Relaxed structures from a DFT study of rutile TiO2; (111) film clamped to the lattice of RhO2

They can include metastable forms, forms that only their symmetry keeps from distorting, and reference structures, such as a clean host or a free molecule. Many lattices were held, and may come from another functional. Learned potentials proposed many of the starting structures, and made any amorphous part.

A crystal, started in the rutile structure (TiO2), relaxed in PBEsol while clamped as a (111) film:
{"group": "C2/m", "cell": {"a": 13.538, "b": 6.318, "c": 6.513, "beta": 118.65}, "sites": [["O", "4g", 0, 0.1954, 0], ["O", "4h", 0, 0.3046, 0.5], ["O", "4i", 0.1241, 0.5, 0.3217], ["O", "4i", 0.1243, 0, 0.4267], ["O", "4i", 0.1249, 0, 0.8189], ["O", "4i", 0.1251, 0.5, 0.931], ["O", "8j", 0.25, 0.1956, 0.2488], ["Ti", "2b", 0, 0.5, 0], ["Ti", "2c", 0, 0, 0.5], ["Ti", "4i", 0.125, 0.5, 0.642], ["Ti", "4i", 0.125, 0, 0.1079], ["Ti", "4i", 0.25, 0, 0.7256]]}

A crystal, started in the rutile structure (TiO2), relaxed in r2SCAN+rVV10 while clamped as a (111) film:
{"group": "C2/m", "cell": {"a": 13.551, "b": 6.324, "c": 6.497, "beta": 118.4}, "sites": [["O", "4g", 0, 0.1955, 0], ["O", "4h", 0, 0.3045, 0.5], ["O", "4i", 0.1243, 0.5, 0.3217], ["O", "4i", 0.1247, 0, 0.8192], ["O", "4i", 0.1248, 0, 0.4274], ["O", "4i", 0.1251, 0.5, 0.9304], ["O", "8j", 0.25, 0.1956, 0.2489], ["Ti", "2b", 0, 0.5, 0], ["Ti", "2c", 0, 0, 0.5], ["Ti", "4i", 0.125, 0.5, 0.6389], ["Ti", "4i", 0.125, 0, 0.1111], ["Ti", "4i", 0.2499, 0, 0.7297]]}

A crystal, started in the rutile structure (TiO2), relaxed in LDA while clamped as a (111) film:
{"group": "C2/m", "cell": {"a": 13.428, "b": 6.263, "c": 6.443, "beta": 118.43}, "sites": [["O", "4g", 0, 0.1956, 0], ["O", "4h", 0, 0.3043, 0.5], ["O", "4i", 0.124, 0.5, 0.3223], ["O", "4i", 0.1245, 0, 0.4262], ["O", "4i", 0.1251, 0, 0.8194], ["O", "4i", 0.1255, 0.5, 0.931], ["O", "8j", 0.25, 0.1958, 0.2492], ["Ti", "2b", 0, 0.5, 0], ["Ti", "2c", 0, 0, 0.5], ["Ti", "4i", 0.125, 0.5, 0.6377], ["Ti", "4i", 0.125, 0, 0.1123], ["Ti", "4i", 0.25, 0, 0.7308]]}
